Relaxed point defects in Zn3Mg2S4Te (P21)

Each is one defect in a periodic cell, named by the atoms that it adds and removes. Nearby atoms may have rearranged, and its site needn't be the most stable one. Unless it was free, the lattice is the bulk crystal's, which may come from another functional.

S in place of one Mg atom (Mg11S25Te6Zn18, charge +3, atomic moments summing to 0.7 μB), relaxed in r2SCAN:
60
Lattice="-6.9535 -6.4756 0.0064 -3.4706 6.4756 -9.9889 3.4829 -6.4756 -9.9953" pbc="T T T"
Zn -1.481 0.109 -18.212
Mg -5.848 -3.781 -18.047
Te -5.984 -7.267 -17.944
S -3.128 -0.866 -16.718
Mg -2.519 -3.258 -16.039
Zn -4.668 -6.428 -15.886
S -4.77 -4.133 -15.888
Mg -1.121 -6.426 -14.066
S -1.147 -3.943 -14.107
Zn 1.089 -3.397 -14.146
Zn -5.847 -3.172 -14.089
S -8.044 -3.842 -13.948
S -5.76 -0.83 -13.934
S -5.865 -7.368 -13.833
S -0.869 -0.206 -13.829
Zn -1.977 -3.332 -12.055
S -1.799 -0.856 -12.074
Te -4.552 -10.436 -11.979
Zn -2.039 -9.637 -12.001
S -2.143 -7.285 -12.002
S -9.074 -0.829 -11.979
Te -4.522 2.415 -12.006
Zn -2.07 3.325 -11.961
Te -4.531 -3.899 -11.928
Mg -4.562 -0.34 -11.866
Mg -4.471 -6.671 -11.776
Zn -0.902 -6.419 -10.269
S -1.072 -10.566 -10.094
S 1.187 -7.353 -10.142
S -1.043 -4.089 -10.088
Zn -8.056 0.048 -10.094
S -8.001 -4.045 -10.046
Zn -0.928 0.133 -10.05
S -5.899 -0.819 -9.86
Zn -5.863 3.244 -9.9
S -5.749 -7.3 -9.795
Zn 1.088 -3.189 -9.846
Zn -5.884 -3.138 -9.774
Mg -2.368 -3.568 -8.084
Te -2.418 -0.785 -8.11
Mg -2.439 2.883 -8.062
S 2.145 -4.059 -7.983
S -4.835 2.398 -7.991
Te -1.853 -7.381 -7.928
S -4.769 -4.05 -7.928
Zn -4.95 0.078 -7.943
Zn -5.262 -6.244 -7.848
S -8.16 -4.075 -5.995
Mg 1.097 -3.187 -5.961
S -5.961 -0.72 -5.957
S -5.855 -7.197 -5.904
S -1.233 -3.93 -5.944
Mg -5.881 -3.168 -5.905
Zn -1.147 0.053 -5.935
Zn -1.252 -6.116 -5.526
Zn -2.39 -3.096 -4.076
S -2.303 -0.774 -4.108
Mg -4.56 -6.359 -3.967
S -4.565 -3.918 -3.99
Mg -1.012 -0.269 -2.105

S in place of one Mg atom (Mg11S25Te6Zn18, charge -1, atomic moments summing to 0.6 μB), loosely relaxed in r2SCAN:
60
Lattice="-6.9535 -6.4756 0.0064 -3.4706 6.4756 -9.9889 3.4829 -6.4756 -9.9953" pbc="T T T"
Te -5.886 -7.285 -17.952
Zn -1.394 0.062 -17.968
S -4.635 -4.129 -15.993
S -2.308 -0.716 -15.962
Mg -2.373 -3.176 -15.914
Zn -4.558 -6.47 -15.849
S -5.853 -0.961 -14.551
Zn -5.801 -3.32 -14.155
Zn 1.127 -3.172 -14.105
S -5.69 -7.307 -13.994
Mg -1.058 -6.397 -14.004
S -8.035 -3.973 -13.987
S -1.08 -3.943 -13.975
Mg -1.042 0.031 -13.965
S -5.709 -0.334 -12.548
Te -4.556 -10.51 -11.953
Zn -2.06 -9.638 -11.988
S -2.142 -7.294 -12.007
Te -4.544 -3.938 -11.965
Zn -2.038 -3.044 -11.987
S -2.095 -0.781 -11.999
Te -4.552 2.394 -11.965
Zn -2.032 3.245 -11.967
Mg -4.543 -6.727 -11.897
S -9.159 -0.89 -11.927
Zn -1.053 -6.394 -10.164
Zn -1.028 0.03 -10.189
S -1.089 -10.573 -10.073
S -1.072 -4.05 -10.061
Zn -8.006 -0.001 -10.074
S -7.987 -4.079 -10.034
S -5.814 -7.303 -9.854
S 1.073 -7.334 -9.891
Zn -5.877 3.242 -9.852
Zn 1.087 -3.172 -9.834
Zn -5.871 -3.079 -9.82
S -5.899 -0.791 -9.723
Mg -2.392 -10.068 -8.058
Te -2.376 -7.253 -8.076
S -4.785 -4.057 -7.956
Mg -2.391 -3.513 -8.043
Te -2.361 -0.732 -8.002
Mg -2.385 2.864 -8.042
Zn -4.887 -6.395 -7.901
S 2.148 -4.062 -7.945
Zn -4.888 0.087 -7.899
S -4.8 2.432 -7.939
Zn -0.966 -6.333 -6.057
S -1.188 -4.029 -5.954
S -5.842 -7.144 -5.89
S -8.147 -4.059 -5.931
Mg -5.852 -3.185 -5.933
Mg 1.104 -3.127 -5.919
S -5.83 -0.729 -5.909
Zn -1.102 0.064 -5.859
Zn -2.349 -3.174 -4.067
S -4.565 -3.94 -3.982
S -2.266 -0.826 -4.024
Mg -4.507 -6.397 -3.856
Mg -1.109 -0.375 -1.918

S in place of one Mg atom (Mg11S25Te6Zn18, charge -3, atomic moments summing to 0.6 μB), loosely relaxed in r2SCAN:
60
Lattice="-6.9535 -6.4756 0.0064 -3.4706 6.4756 -9.9889 3.4829 -6.4756 -9.9953" pbc="T T T"
Te -5.986 -7.123 -18.02
Mg -5.828 -3.74 -18.034
Zn -1.474 0.086 -17.805
Zn -4.61 -6.555 -15.894
S -4.603 -4.226 -15.948
Mg -2.383 -3.236 -15.891
S -2.475 -0.786 -15.882
S -6.308 -1.394 -14.993
Zn -5.838 -3.389 -14.114
Zn 1.159 -3.204 -14.058
S -5.731 -7.343 -13.975
Mg -1.041 -6.397 -13.997
S -8.077 -4.131 -13.912
S -1.07 -3.942 -13.93
Mg -1.128 -0.088 -13.939
S -5.673 0.378 -12.621
Zn -2.018 -9.642 -11.994
S -2.156 -7.296 -12.049
S -8.992 -0.819 -12.017
Te -4.507 -10.573 -11.923
Mg -4.555 -6.772 -11.898
Te -4.552 -3.978 -11.94
Zn -2.05 -3.069 -11.935
S -2.183 -0.819 -11.948
Te -4.487 2.868 -11.868
Zn -1.887 3.339 -11.945
Zn -7.147 0.236 -10.92
Zn -1.076 -6.376 -10.208
Zn -1.085 -0.003 -10.158
S -7.989 -4.128 -9.998
S -1.056 -4.04 -10.035
S -5.855 -7.328 -9.879
S 1.066 -7.191 -9.833
Zn -5.817 -3.195 -9.776
Zn 1.123 -3.2 -9.816
Zn -5.903 3.424 -9.746
S -6.247 -1.042 -9.281
Te -2.355 -7.316 -8.207
Mg -2.399 3.084 -8.077
Mg -2.339 -3.598 -7.964
Te -2.396 -0.803 -7.983
Zn -4.847 -6.502 -7.912
S -4.726 -4.15 -7.916
S 2.126 -4.019 -7.872
Zn -4.871 0.071 -7.907
S -4.779 2.427 -7.93
S -8.186 -3.995 -5.977
Mg -5.877 -3.137 -6.003
S -5.925 -7.101 -5.924
Zn -1.22 -6.519 -5.851
S -1.163 -4.13 -5.878
S -5.83 -0.704 -5.866
Zn -1.145 0.125 -5.891
Mg 1.162 -3.082 -5.813
S -4.608 -3.846 -4.053
Zn -2.365 -3.168 -4.097
Mg -4.337 -6.325 -3.96
S -2.255 -0.759 -4.038
Mg -0.996 -0.55 -1.887
S -4.471 -4.087 -0.117

S in place of one Zn atom (Mg12S25Te6Zn17, charge +2), loosely relaxed in r2SCAN:
60
Lattice="-6.9535 -6.4756 0.0064 -3.4706 6.4756 -9.9889 3.4829 -6.4756 -9.9953" pbc="T T T"
Zn -1.538 0.132 -17.915
Te -5.808 -7.261 -17.848
S -4.824 -3.888 -16.049
Mg -2.438 -3.188 -15.96
S -2.395 -0.726 -15.958
S -4.702 -6.495 -15.743
Zn 1.08 -3.397 -14.164
S -5.781 -7.386 -14.13
Mg -1.034 -6.46 -14.057
Zn -5.874 -3.113 -14.105
S -1.135 -3.997 -14.04
S -8.06 -3.914 -13.98
S -5.722 -0.802 -13.992
Mg -1.193 0.139 -14.038
Te -4.569 -10.411 -11.974
S -2.076 -7.313 -12.02
Te -4.572 -4.065 -12.039
Zn -2.077 -3.217 -12.025
S -2.078 -0.863 -12.017
Te -4.544 2.456 -11.964
Zn -2.072 3.322 -11.984
Mg -4.465 -6.846 -11.882
S -9.096 -0.809 -11.9
Mg -4.485 -0.332 -11.936
Zn -7.868 0.131 -10.191
S -1.062 -10.522 -10.085
Zn -1.03 -6.427 -10.131
S -8.032 -4.056 -10.063
S -1.103 -4.084 -10.091
Zn -1.044 0.066 -10.149
S -5.859 -7.307 -9.909
S 1.16 -7.296 -9.884
Zn -5.862 -3.23 -9.882
S -5.82 -0.868 -9.931
Zn -5.847 3.301 -9.852
Zn 1.004 -3.167 -9.842
Mg -2.495 -9.984 -8.179
Mg -2.387 -3.588 -8.052
Te -2.361 -7.231 -8.005
Zn -4.879 -6.42 -7.978
S -4.779 -4.092 -8.018
S 2.095 -4.052 -7.979
Te -2.354 -0.769 -7.997
Zn -4.855 0.06 -8.04
S -4.821 2.401 -7.961
Mg -2.39 2.631 -8.024
S -5.71 -0.849 -6.063
S -5.818 -7.175 -5.96
S -1.209 -4.055 -5.956
Mg -5.803 -3.307 -5.966
S -8.117 -4.099 -5.949
Mg 1.061 -3.146 -5.934
Zn -1.132 -6.381 -5.835
Zn -1.069 0.024 -5.834
Zn -2.348 -3.185 -4.117
Mg -4.548 -6.434 -3.985
S -4.543 -3.98 -3.995
S -2.231 -0.836 -4.018
Zn -5.507 -3.171 -2.046
Mg -1.069 -0.283 -1.942

S in place of one Zn atom (Mg12S25Te6Zn17, charge +1, atomic moments summing to 0.7 μB), relaxed in r2SCAN:
60
Lattice="-6.9535 -6.4756 0.0064 -3.4706 6.4756 -9.9889 3.4829 -6.4756 -9.9953" pbc="T T T"
Te -5.905 -7.325 -17.882
Zn -1.513 0.127 -17.937
S -4.714 -3.814 -16.05
Mg -2.388 -3.181 -15.96
S -2.401 -0.703 -15.97
S -4.993 -6.596 -15.697
Zn -5.827 -3.115 -14.168
S -5.95 -7.488 -14.057
Mg -1.022 -6.48 -14.076
Zn 1.087 -3.445 -14.123
S -1.131 -4.022 -14.02
S -8.04 -3.901 -13.991
S -5.733 -0.787 -13.997
Mg -1.238 0.149 -14.027
Te -4.532 -10.466 -11.958
S -2.091 -7.324 -12.035
Te -4.575 -4.059 -12.048
Zn -2.079 -3.212 -12.031
S -2.134 -0.859 -12.014
Te -4.547 2.473 -11.958
Zn -2.06 3.318 -11.993
Mg -4.482 -6.839 -11.943
S -9.077 -0.813 -11.89
Mg -4.529 -0.319 -11.925
Zn -1.048 -6.406 -10.156
Zn -1.034 0.053 -10.171
S -1.069 -10.532 -10.054
S -8.017 -4.067 -10.079
S -1.08 -4.061 -10.097
Zn -7.884 0.114 -10.13
S -5.837 -7.307 -9.949
S 1.118 -7.302 -9.894
Zn -5.853 -3.222 -9.885
Zn 1.051 -3.173 -9.854
S -5.818 -0.86 -9.9
Zn -5.86 3.295 -9.827
Mg -2.444 -9.941 -8.106
Mg -2.389 -3.585 -8.06
Te -2.379 -7.179 -8.034
Zn -4.888 -6.398 -8
S -4.791 -4.073 -8.006
S 2.132 -4.045 -7.978
Te -2.3 -0.77 -8.023
Zn -4.812 0.052 -7.995
S -4.787 2.4 -7.97
Mg -2.365 2.656 -8.026
S -5.798 -7.182 -5.975
S -1.207 -4.048 -5.961
Mg -5.797 -3.207 -5.959
S -5.635 -0.807 -6.047
Zn -1.141 -6.387 -5.853
S -8.101 -4.091 -5.935
Mg 1.071 -3.154 -5.948
Zn -1.046 0.032 -5.853
Zn -2.349 -3.183 -4.12
Mg -4.553 -6.427 -3.989
S -4.545 -3.977 -3.995
S -2.201 -0.838 -4.025
Zn -5.494 -3.185 -2.026
Mg -1.062 -0.328 -1.929

Te in place of one Mg atom (Mg11S24Te7Zn18, charge +2), loosely relaxed in r2SCAN:
60
Lattice="-6.9535 -6.4756 0.0064 -3.4706 6.4756 -9.9889 3.4829 -6.4756 -9.9953" pbc="T T T"
Te -5.873 -7.27 -17.959
Zn -1.417 0.046 -17.994
S -4.669 -4.064 -15.957
S -2.373 -0.719 -15.986
Zn -4.534 -6.4 -15.866
Mg -2.389 -3.177 -15.923
Zn -5.845 -3.23 -14.164
S -5.808 -0.811 -14.163
Mg -0.974 0.092 -14.162
Zn 1.13 -3.16 -14.125
S -5.676 -7.282 -14.036
Mg -1.028 -6.429 -14.02
S -1.064 -3.964 -14.015
S -8.047 -3.943 -14.019
Te -4.566 -10.456 -11.968
Zn -2.088 -9.594 -12.003
S -2.135 -7.259 -12.001
Te -4.549 -3.878 -11.959
Zn -1.947 -3.227 -12.008
S -9.148 -0.905 -12.01
S -1.876 -0.836 -12.047
Te -4.579 2.334 -11.976
Zn -1.987 3.242 -12.006
Mg -4.532 -6.799 -11.935
Te -4.551 -0.57 -11.895
S -1.126 -10.539 -10.089
Zn -1.036 -6.436 -10.129
S -1.056 -4.086 -10.055
Zn -8.218 0.091 -10.128
Zn -0.99 0.074 -10.056
S -8.052 -4.074 -10.042
S 1.108 -7.375 -9.939
S -5.819 -7.294 -9.907
Zn -5.927 -3.207 -9.775
Zn 1.084 -3.177 -9.837
Zn -5.953 3.25 -9.758
S -6.058 -0.812 -9.741
Mg -2.411 -3.588 -8.067
Mg -2.423 -10.066 -8.044
Te -2.395 -7.267 -8.013
Zn -4.882 -6.392 -7.973
S 2.135 -4.093 -7.98
Te -2.401 -0.797 -8.034
Mg -2.403 2.897 -8.009
S -4.818 -4.058 -7.949
Zn -4.861 0.099 -7.868
S -4.809 2.412 -7.95
S -5.872 -7.189 -6.008
Zn -1.06 -6.361 -5.976
S -1.202 -4.054 -5.978
Mg 1.079 -3.16 -5.987
S -8.174 -4.096 -5.932
Mg -5.902 -3.188 -5.927
S -5.831 -0.731 -5.941
Zn -1.128 0.04 -5.867
Zn -2.43 -3.207 -4.221
Mg -4.694 -6.389 -4.039
S -4.601 -3.954 -3.979
S -2.232 -0.899 -4.013
Mg -1.098 -0.257 -1.942

Te in place of one Mg atom (Mg11S24Te7Zn18, charge +1, atomic moments summing to 0.6 μB), loosely relaxed in r2SCAN:
60
Lattice="-6.9535 -6.4756 0.0064 -3.4706 6.4756 -9.9889 3.4829 -6.4756 -9.9953" pbc="T T T"
Te -5.921 -7.274 -17.952
Zn -1.454 0.044 -17.991
S -4.68 -4.07 -15.95
S -2.389 -0.718 -15.992
Zn -4.541 -6.402 -15.875
Mg -2.406 -3.171 -15.928
Zn -5.827 -3.116 -14.153
Mg -0.942 0.112 -14.215
Zn 1.126 -3.156 -14.146
S -5.819 -0.801 -14.138
S -5.651 -7.29 -14.042
Mg -1.034 -6.439 -14.022
S -1.061 -3.98 -14.039
S -8.03 -3.929 -14.024
S -1.75 -0.853 -12.132
Te -4.579 -10.468 -11.986
Zn -2.094 -9.611 -12.007
S -2.139 -7.277 -12.015
Te -4.549 -3.873 -11.954
Zn -1.961 -3.209 -12.042
S -9.164 -0.894 -12.027
Te -4.576 2.389 -11.971
Zn -1.988 3.255 -12.012
Mg -4.525 -6.72 -11.939
Te -4.311 -0.407 -11.472
S -1.134 -10.542 -10.083
Zn -1.056 -6.425 -10.147
S -8.052 -4.098 -10.053
S -1.053 -4.071 -10.078
Zn -0.95 0.037 -10.131
Zn -8.266 0.084 -10.128
S 1.088 -7.365 -9.951
S -5.779 -7.305 -9.906
Zn -5.931 -3.204 -9.779
Zn 1.092 -3.176 -9.842
Zn -5.946 3.252 -9.771
S -6.168 -0.834 -9.661
Mg -2.407 -3.594 -8.077
Te -2.401 -0.793 -8.075
Mg -2.422 -10.04 -8.034
Te -2.375 -7.246 -8.029
Zn -4.869 -6.404 -7.964
S 2.136 -4.093 -7.978
Mg -2.421 2.887 -8.033
S -4.816 -4.065 -7.944
Zn -4.907 0.057 -7.874
S -4.828 2.384 -7.948
S -5.89 -7.192 -6.013
S -8.186 -4.113 -5.954
S -1.201 -4.073 -5.992
Mg 1.077 -3.165 -5.978
Zn -1.115 -6.41 -5.889
Mg -5.91 -3.205 -5.928
S -5.841 -0.748 -5.923
Zn -1.145 0.019 -5.884
Zn -2.445 -3.243 -4.245
Mg -4.624 -6.435 -4.057
S -4.617 -3.977 -3.985
S -2.249 -0.921 -4.028
Mg -1.108 -0.271 -1.96

Te in place of one Zn atom (Mg12S24Te7Zn17, charge +2), loosely relaxed in r2SCAN:
60
Lattice="-6.9535 -6.4756 0.0064 -3.4706 6.4756 -9.9889 3.4829 -6.4756 -9.9953" pbc="T T T"
Te -5.808 -7.257 -17.915
Zn -1.52 0.147 -17.926
S -4.778 -3.798 -16.117
Mg -2.364 -3.114 -15.975
S -2.388 -0.68 -15.956
Te -4.502 -6.349 -15.631
Zn 1.042 -3.409 -14.074
Zn -5.88 -3.104 -14.106
Mg -0.996 -6.492 -14.032
S -1.18 -4.047 -14.047
S -8.054 -3.921 -14.001
S -5.728 -0.799 -14.016
Mg -1.219 0.122 -13.975
S -5.95 -7.493 -13.866
Te -4.588 -4.081 -12.056
S -2.117 -7.329 -12.036
Zn -2.097 -3.221 -12.037
S -2.158 -0.876 -11.982
Te -4.544 2.468 -11.969
Zn -2.057 3.309 -11.996
Te -4.55 -10.503 -11.941
Mg -4.524 -6.878 -11.856
S -9.073 -0.828 -11.926
Mg -4.534 -0.317 -11.941
Zn -1.042 -6.42 -10.16
Zn -1.047 0.049 -10.158
Zn -7.886 0.113 -10.191
S -1.055 -10.533 -10.1
S -8.029 -4.07 -10.074
S -1.096 -4.08 -10.115
S -5.872 -7.326 -9.884
S 1.141 -7.305 -9.874
Zn -5.871 -3.227 -9.887
Zn 1.026 -3.185 -9.86
S -5.825 -0.867 -9.925
Zn -5.852 3.3 -9.858
Mg -2.513 -9.924 -8.247
Mg -2.384 -3.595 -8.071
Zn -4.771 0.074 -8.099
Te -2.373 -7.192 -8.031
Zn -4.889 -6.407 -7.983
S -4.785 -4.081 -8.029
S 2.103 -4.039 -7.973
Te -2.314 -0.768 -7.998
S -4.805 2.406 -7.971
Mg -2.37 2.658 -8.027
S -5.625 -0.88 -6.097
S -5.813 -7.159 -5.964
S -1.214 -4.047 -5.966
Mg -5.823 -3.362 -5.969
Zn -1.138 -6.374 -5.86
S -8.157 -4.072 -5.913
Mg 1.054 -3.131 -5.942
Zn -1.06 0.05 -5.835
Zn -2.349 -3.186 -4.126
Mg -4.549 -6.425 -3.995
S -4.545 -3.974 -4.002
S -2.207 -0.846 -4.023
Zn -5.529 -3.189 -2.051
Mg -1.054 -0.35 -1.927

Te in place of one Zn atom (Mg12S24Te7Zn17, charge +1, atomic moments summing to 0.6 μB), relaxed in r2SCAN:
60
Lattice="-6.9535 -6.4756 0.0064 -3.4706 6.4756 -9.9889 3.4829 -6.4756 -9.9953" pbc="T T T"
Te -5.871 -7.257 -18.018
Zn -1.425 0.099 -17.983
S -4.733 -3.792 -16.055
Mg -2.341 -3.088 -15.97
S -2.375 -0.66 -15.984
Te -4.288 -6.252 -15.35
Zn 1.078 -3.355 -14.097
Zn -5.879 -3.085 -14.094
Mg -0.988 -6.479 -14.014
S -1.146 -4.025 -14.042
S -8.05 -3.93 -14.014
S -5.727 -0.78 -14.02
Mg -1.189 0.105 -14.001
S -5.928 -7.468 -13.795
Te -4.55 -10.534 -11.957
S -2.128 -7.331 -12.026
Te -4.588 -4.051 -12.026
Zn -2.09 -3.211 -12.041
S -2.164 -0.864 -11.994
S -9.065 -0.842 -11.994
Te -4.552 2.47 -11.964
Zn -2.055 3.301 -12.004
Mg -4.548 -0.317 -11.93
Mg -4.526 -6.848 -11.838
Zn -1.053 0.045 -10.152
S -1.073 -10.556 -10.111
Zn -1.061 -6.433 -10.144
S -8.034 -4.081 -10.078
S -1.108 -4.089 -10.114
Zn -7.994 0.055 -10.143
S -5.876 -7.336 -9.879
S 1.092 -7.323 -9.902
Zn -5.881 -3.217 -9.878
Zn 1.026 -3.2 -9.878
S -5.862 -0.865 -9.933
Zn -5.884 3.284 -9.838
Mg -2.488 -10.02 -8.197
Mg -2.394 -3.595 -8.072
Zn -4.793 0.064 -8.108
Mg -2.4 2.872 -8.064
Te -2.391 -7.24 -8.028
Zn -4.89 -6.42 -7.982
S -4.792 -4.092 -8.021
S 2.095 -4.052 -7.992
Te -2.337 -0.804 -8.032
S -4.814 2.391 -7.966
S -5.549 -0.884 -6.07
S -5.843 -7.168 -5.977
S -8.177 -4.069 -5.957
S -1.219 -4.058 -5.971
Mg -5.848 -3.341 -5.974
Mg 1.055 -3.149 -5.961
Zn -1.129 -6.39 -5.883
Zn -1.102 0.055 -5.881
Zn -2.353 -3.186 -4.129
Mg -4.551 -6.422 -4.03
S -4.555 -3.973 -4.013
S -2.196 -0.846 -4.029
Zn -5.536 -3.192 -2.046
Mg -1.044 -0.386 -1.919

Mg in place of one S atom (Mg13S23Te6Zn18, charge +2), loosely relaxed in r2SCAN:
60
Lattice="-6.9535 -6.4756 0.0064 -3.4706 6.4756 -9.9889 3.4829 -6.4756 -9.9953" pbc="T T T"
Zn -1.54 0.069 -17.978
Te -5.959 -7.231 -17.837
Mg -5.971 -3.535 -17.847
S -4.662 -4.067 -15.883
Mg -2.385 -3.134 -15.913
S -2.415 -0.674 -15.944
Zn -4.518 -6.405 -15.745
Zn -5.83 -3.146 -14.087
Mg -1.024 0.09 -14.073
S -5.702 -7.265 -13.959
Mg -1.028 -6.377 -14.012
S -8.043 -3.917 -14.044
S -1.002 -3.911 -13.99
Zn 1.223 -3.133 -14.026
S -5.763 -0.788 -14.004
Zn -2.054 3.247 -12.099
S -2.088 -7.239 -11.971
Te -4.504 -3.933 -11.954
Zn -1.958 -3.115 -12.013
S -9.046 -0.768 -12.027
S -2.04 -0.764 -12.02
Mg -4.418 -0.454 -11.984
Mg -4.499 -6.781 -11.895
Te -4.584 2.433 -11.939
Te -4.345 -10.377 -11.842
Zn -1.741 -9.505 -11.507
Mg -7.247 1.126 -11.488
Zn -1.049 -6.27 -10.14
Zn -1.062 0.084 -10.1
S -1.069 -3.951 -10.032
S -8.073 -3.892 -10.019
S -5.955 -0.711 -9.988
Zn -6.372 3.362 -9.997
S 1.046 -7.272 -9.945
S -5.864 -7.217 -9.899
Zn -8.195 -1.314 -9.924
Zn -5.794 -3.222 -9.819
Zn 1.097 -3.109 -9.845
S -5.08 2.504 -8.086
Te -2.372 -7.257 -8.044
Zn -4.859 -6.362 -7.992
S 2.1 -4.072 -7.962
Mg -2.422 -3.422 -8.044
Te -2.487 -0.603 -8.028
Zn -5.026 0.193 -7.959
Mg -2.603 2.83 -7.952
S -4.808 -4.01 -7.889
S -5.952 -7.197 -6.086
S -1.271 -4.043 -5.978
Mg 1.006 -3.18 -5.977
S -5.827 -0.715 -5.954
Zn -1.147 -6.377 -5.881
S -8.18 -4.03 -5.911
Mg -5.875 -3.191 -5.81
Zn -1.178 0.119 -5.834
Mg -4.59 -6.496 -4.27
Zn -2.35 -3.174 -4.124
S -2.239 -0.828 -3.994
S -4.527 -4.056 -3.799
Mg -1.089 -0.203 -1.916

Mg in place of one S atom (Mg13S23Te6Zn18, charge +4), loosely relaxed in r2SCAN:
60
Lattice="-6.9535 -6.4756 0.0064 -3.4706 6.4756 -9.9889 3.4829 -6.4756 -9.9953" pbc="T T T"
Zn -1.537 0.123 -17.924
Te -5.955 -7.169 -17.82
Mg -6.149 -3.475 -17.55
Mg -2.416 -3.053 -15.85
S -2.454 -0.624 -15.92
S -4.657 -4.034 -15.79
Zn -4.488 -6.378 -15.739
Mg -1.041 -6.306 -14.069
Zn 1.149 -3.098 -14.055
Mg -1.025 0.107 -14.074
S -5.704 -7.244 -13.986
S -8.067 -3.896 -14.036
S -1.044 -3.872 -13.991
Zn -5.868 -3.136 -14.016
S -5.832 -0.724 -13.906
Zn -2.381 -9.352 -12.419
S -9.064 -0.793 -12.06
Zn -2.04 3.247 -12.081
S -2.145 -7.157 -12.037
Zn -1.868 -3.118 -11.968
S -1.968 -0.772 -12.008
Mg -6.879 0.685 -11.975
Mg -4.564 -6.703 -11.921
Te -4.499 -3.858 -11.905
Mg -4.327 -0.912 -11.901
Te -4.588 2.367 -11.911
Te -4.57 -10.424 -11.842
Zn -1.091 -6.401 -10.092
Zn -1.07 0.126 -10.083
S -1.08 -4.055 -10.014
S -8.096 -3.86 -9.994
S -5.961 -0.694 -9.993
S -5.879 -7.194 -9.93
S 1.107 -7.216 -9.925
Zn -8.215 -1.247 -9.92
Zn -5.842 -3.225 -9.777
Zn 1.005 -3.042 -9.78
Zn -5.299 3.568 -9.759
Te -2.399 -7.276 -7.987
Zn -4.883 -6.357 -8.033
Mg -2.416 -3.453 -8.042
Te -2.474 -0.655 -8.047
Zn -4.961 0.122 -7.974
S -4.795 -4.026 -7.911
S 2.002 -4.042 -7.936
S -4.872 2.455 -7.869
Mg -2.437 2.901 -7.828
S -6.021 -7.247 -6.183
S -5.82 -0.718 -5.974
S -1.356 -4.036 -5.912
Mg -5.848 -3.176 -5.905
Mg 0.911 -3.207 -5.942
Zn -1.21 0.098 -5.86
Zn -1.176 -6.342 -5.834
S -8.112 -4.051 -5.821
Mg -4.728 -6.602 -4.366
Zn -2.344 -3.093 -4.068
S -2.275 -0.8 -3.997
S -4.514 -4.108 -3.803
Mg -1.081 -0.218 -1.96

Mg in place of one S atom (Mg13S23Te6Zn18, charge -2), relaxed in r2SCAN:
60
Lattice="-6.9535 -6.4756 0.0064 -3.4706 6.4756 -9.9889 3.4829 -6.4756 -9.9953" pbc="T T T"
Mg -5.509 -4.031 -18.209
Zn -1.431 0.143 -17.962
Te -6.007 -7.467 -17.896
Mg -2.456 -3.211 -16.152
S -2.44 -0.724 -16.007
Zn -4.637 -6.502 -15.869
S -4.704 -4.164 -15.865
Mg -1.102 -6.36 -14.095
S -1.11 -3.894 -14.101
Zn -5.87 -3.229 -14.1
Zn 1.146 -3.215 -14.06
S -5.775 -0.875 -14.052
Mg -1.097 0.022 -14.086
S -5.767 -7.328 -13.99
S -8.072 -3.994 -13.979
S -2.129 -7.151 -12.084
Zn -2.073 -3.147 -12.101
S -2.174 -0.809 -12.053
Te -4.336 -10.399 -11.977
Te -4.571 -4.013 -11.951
S -9.18 -0.908 -11.994
Mg -4.589 -0.359 -11.959
Te -4.621 2.434 -11.965
Zn -2.139 3.242 -11.985
Mg -4.511 -6.848 -11.942
Zn -1.093 -6.115 -10.325
S -8.052 -4.121 -10.066
S -1.036 -3.845 -10.122
Zn -1.093 -0.001 -10.147
Zn -8.444 0.361 -10.078
S -5.869 -7.3 -9.922
S 1.034 -7.015 -9.937
Zn -5.919 -3.158 -9.865
Zn 1.223 -3.211 -9.892
S -5.894 -0.824 -9.919
Mg -6.459 1.981 -9.851
Zn -0.516 -8.735 -9.379
Te -2.429 -7.025 -8.089
Mg -2.412 -3.782 -8.058
S -4.601 -10.478 -7.975
Zn -4.977 -6.359 -7.987
S -4.884 -4.025 -7.966
Te -2.343 -0.912 -8
S -4.775 2.181 -7.993
Mg -2.428 2.727 -8.025
Zn -4.839 -0.135 -7.94
S -5.841 -7.204 -5.972
S -1.128 -4.047 -5.973
Mg 1.174 -3.185 -5.995
S -5.901 -0.798 -5.968
Zn -1.156 -6.392 -5.87
S -8.175 -4.149 -5.921
Mg -5.905 -3.241 -5.889
Zn -1.118 -0.008 -5.853
Zn -2.349 -3.214 -4.157
S -4.521 -4 -4.073
Mg -4.587 -6.427 -3.974
S -2.306 -0.843 -4.044
Mg -1.119 -0.248 -1.975
Zn -4.799 -3.257 -1.649

Mg in place of one S atom (Mg13S23Te6Zn18, charge -4), loosely relaxed in r2SCAN:
60
Lattice="-6.9535 -6.4756 0.0064 -3.4706 6.4756 -9.9889 3.4829 -6.4756 -9.9953" pbc="T T T"
Te -5.849 -7.237 -18.058
Zn -1.434 0.125 -17.94
S -2.319 -0.905 -16.089
Zn -4.582 -6.445 -15.878
S -4.666 -4.164 -15.892
Mg -2.443 -3.282 -15.922
Zn -3.764 0.757 -14.935
Zn -7.058 -4.128 -14.713
Mg -0.927 -0.128 -14.161
Zn 1.14 -3.342 -14.062
S -5.566 -7.524 -14.031
Mg -1.09 -6.456 -14.036
S -1.119 -4.012 -13.965
S -5.534 -0.547 -14.032
Zn -2.179 2.046 -13.626
Mg -7.878 -2.881 -12.209
Te -4.75 -3.923 -12.114
Te -4.543 -10.677 -11.956
S -2.191 -7.299 -12.015
Mg -4.583 -6.673 -11.977
Zn -2.231 -3.22 -11.96
S -2.076 -0.917 -12.011
S -8.886 -0.612 -12.038
Mg -4.394 -0.031 -12.021
Zn -2.123 -9.657 -11.95
Te -4.573 2.776 -11.835
Zn -1.021 0.157 -10.254
Zn -1.153 -6.477 -10.071
S -1.118 -4.108 -10.115
Zn -7.962 0.22 -10.102
S -5.858 -7.308 -9.982
Zn 1.041 -3.203 -9.956
S -5.798 -0.736 -9.989
S -1.233 -10.412 -9.901
S 1.053 -7.245 -9.9
S -7.954 -4.005 -9.922
Zn -5.778 -3.143 -9.847
Zn -6.017 3.357 -9.774
Zn -4.814 -6.418 -8.072
Mg -2.415 -3.612 -8.107
Te -2.346 -0.76 -8.104
Mg -2.434 2.942 -8.052
S -4.8 -4.03 -7.973
S 2.02 -4.014 -8.049
Zn -4.835 0.067 -8.029
S -4.819 2.393 -7.962
Te -2.343 -7.13 -7.88
Mg -2.554 -9.898 -7.782
S -5.836 -7.011 -6.045
S -8.194 -4.072 -5.979
S -1.281 -3.786 -6.04
S -5.811 -0.745 -6.036
Mg -5.893 -3.201 -5.949
Mg 1.142 -3.046 -5.865
Zn -1.118 0.059 -5.93
Mg -4.349 -6.336 -4.145
Zn -2.353 -3.108 -4.111
S -4.593 -3.854 -3.983
S -2.258 -0.741 -4.044
Mg -0.941 -0.66 -1.921
